Relaxed structures: I-43d Th3Sb4(110) on P42/mnm SnO2(100)

1 cell of Th3Sb4(110) on 4 of SnO2(100), with [1-1-1] along [01-2]; the film is strained by +0.8% and −3.9% in the plane and +1.9% along its normal. The learned potential PET-MAD placed the film on the substrate, for up to three pairs of terminations. DFT then relaxed up to 6 Å on each side of the interface, with the rest of the substrate held and the rest of the film rigid, and the same atoms of each slab alone.

The interface (64 O, 28 Sb, 32 Sn and 21 Th atoms), relaxed in r2SCAN+rVV10:
145
Lattice="6.4097 4.7519 0 -6.4097 4.7519 0 0 0 57.6" pbc="T T F"
O -0.001 1.725 7.117
O -3.206 6.477 7.117
O -0.001 6.477 7.117
O 3.204 6.477 7.117
Sn -1.603 2.321 8.152
Sn 1.601 2.321 8.152
Sn -1.604 7.073 8.152
Sn 1.601 7.073 8.152
O -3.205 3.425 9.011
O 0 3.425 9.011
O 3.205 3.425 9.011
O 0 8.177 9.011
O -4.809 5.725 9.669
O -1.604 5.725 9.669
O 1.601 5.725 9.669
O 4.806 5.725 9.669
Sn -0.001 0.005 10.553
Sn -3.206 4.757 10.553
Sn -0.001 4.757 10.553
Sn 3.203 4.757 10.553
O -4.809 3.822 11.461
O -1.604 3.822 11.461
O 1.601 3.822 11.461
O 4.806 3.822 11.461
O 0 1.451 12.012
O -3.205 6.203 12.012
O 0 6.203 12.012
O 3.205 6.203 12.012
Sn -1.602 2.376 12.925
Sn 1.602 2.376 12.925
Sn -1.602 7.128 12.925
Sn 1.602 7.128 12.925
O -3.205 3.299 13.849
O 0 3.3 13.849
O 3.205 3.299 13.849
O 0 8.052 13.849
O -4.807 5.676 14.378
O -1.602 5.676 14.378
O 1.602 5.675 14.378
O 4.807 5.676 14.378
Sn 0 0 15.301
Sn -3.205 4.752 15.301
Sn 0 4.752 15.301
Sn 3.205 4.752 15.301
O -4.807 3.828 16.225
O -1.602 3.828 16.225
O 1.602 3.828 16.225
O 4.807 3.828 16.225
O 0 1.452 16.754
O -3.205 6.204 16.754
O 0 6.204 16.754
O 3.205 6.204 16.754
Sn -1.602 2.376 17.677
Sn 1.602 2.376 17.677
Sn -1.602 7.128 17.677
Sn 1.602 7.128 17.677
O -3.205 3.299 18.601
O 0 3.3 18.601
O 3.205 3.299 18.601
O 0 8.052 18.601
O -4.807 5.676 19.13
O -1.602 5.676 19.13
O 1.602 5.675 19.13
O 4.807 5.676 19.13
Sn 0 0 20.053
Sn -3.205 4.752 20.053
Sn 0 4.752 20.053
Sn 3.205 4.752 20.053
O -4.814 3.839 20.992
O -1.595 3.846 20.981
O 1.596 3.838 20.965
O 4.806 3.817 20.972
O -0.013 1.431 21.536
O -3.223 6.193 21.486
O 0.006 6.218 21.498
O 3.222 6.235 21.484
Sn -1.618 2.412 22.439
Sn 1.598 2.396 22.395
Sn -1.615 7.075 22.41
Sn 1.611 7.138 22.434
O 3.215 3.282 23.301
O 0.002 3.258 23.397
O -3.214 3.35 23.361
O -0.061 8.044 23.388
O 1.639 5.68 23.817
O -1.589 5.611 23.884
O 4.768 5.707 23.93
O -4.76 5.784 23.925
Sn 0.036 0.134 24.639
Sn 3.13 4.68 24.836
Sn -3.169 4.714 24.926
Sn 0.02 4.743 24.896
O -4.926 3.813 25.613
O -1.83 3.422 25.911
O 5.813 5.103 26.575
O 2.474 6.573 27.02
Sb -2.816 6.733 26.96
Th -1.919 1.988 27.528
Th 0.658 7.731 27.485
Sb 0.127 4.771 28.388
Sb -3.399 4.616 29.024
Th 2.232 2.858 29.684
Sb 2.03 6.029 30.211
Sb -1.221 8.315 30.203
Th -1.063 5.189 31.244
Sb -0.342 2.041 31.263
Th -5.091 4.088 31.911
Sb -3.435 6.844 32.696
Th 3.767 5.221 32.829
Sb -2.471 3.573 33.693
Sb 0.734 5.947 33.675
Th 0.564 2.844 34.543
Sb -0.2 9.225 34.765
Th -1.829 6.419 35.387
Sb 2.98 4.476 35.994
Th 2.182 7.596 36.232
Sb -1.222 3.621 37.072
Sb -4.425 5.996 37.091
Th 5.385 5.218 37.932
Sb -0.224 6.852 38.17
Th 1.372 4.042 38.777
Sb 3.004 6.848 39.4
Th -2.642 5.221 39.624
Sb 0.734 1.195 40.47
Sb 3.939 3.573 40.487
Th 0.564 7.596 41.338
Sb -0.2 4.473 41.56
Th -1.829 1.667 42.182
Sb -3.43 4.476 42.788
Th 2.182 2.844 43.027
Sb 1.985 5.996 43.886
Sb -1.222 8.373 43.867
Th -1.024 5.218 44.727
Sb -0.224 2.1 44.965
Th -5.06 4.061 45.612
Sb -3.481 6.901 46.144
Th 3.869 5.154 46.469
Sb -2.393 3.568 47.139
Sb 0.818 5.934 47.173
Th 0.511 2.964 48.256
Sb 0.04 9.303 48.568
Th -1.828 6.48 48.754
Th 2.414 7.369 49.547
Sb 3.068 4.307 49.685
Sb -1.426 4.044 50.62

The strained slab of I-43d Th3Sb4(110) alone (28 Sb and 21 Th atoms), relaxed in r2SCAN+rVV10:
49
Lattice="6.4097 4.7519 0 -6.4097 4.7519 0 0 0 38.4" pbc="T T F"
Sb 4.088 4.165 7.354
Sb -0.331 4.41 8.321
Th 0.25 7.501 8.393
Th -1.923 1.864 9.196
Sb -3.788 4.63 9.438
Th 2.195 3.052 9.778
Sb 1.838 6.076 10.784
Sb -1.334 8.45 10.804
Th -1.2 5.247 11.529
Sb -0.267 2.209 11.816
Th -5.111 4.13 12.395
Sb 2.917 2.194 13.016
Th 3.708 5.318 13.245
Sb -2.53 3.669 14.109
Sb 0.675 6.043 14.092
Th 0.504 2.94 14.959
Sb 6.15 4.569 15.182
Th -1.888 6.515 15.803
Sb 2.92 4.572 16.41
Th 2.123 7.692 16.649
Sb -1.282 3.717 17.488
Sb -4.484 6.092 17.507
Th 5.326 5.315 18.348
Sb -0.283 6.949 18.586
Th 1.313 4.138 19.193
Sb 2.944 6.944 19.816
Th -2.702 5.318 20.04
Sb 0.675 1.291 20.887
Sb 3.879 3.669 20.904
Th 0.504 7.692 21.754
Sb -0.26 4.569 21.977
Th -1.888 1.763 22.598
Sb -3.489 4.572 23.205
Th 2.123 2.94 23.444
Sb 1.925 6.092 24.302
Sb -1.281 8.469 24.283
Th -1.084 5.315 25.143
Sb -0.283 2.197 25.381
Th -5.12 4.157 26.029
Sb 2.869 2.245 26.561
Th 3.809 5.25 26.885
Sb -2.453 3.664 27.555
Sb 0.759 6.03 27.589
Th 0.452 3.06 28.673
Sb -0.019 9.399 28.984
Th -1.888 6.576 29.17
Th 2.354 7.465 29.963
Sb 3.008 4.404 30.101
Sb -1.485 4.14 31.037
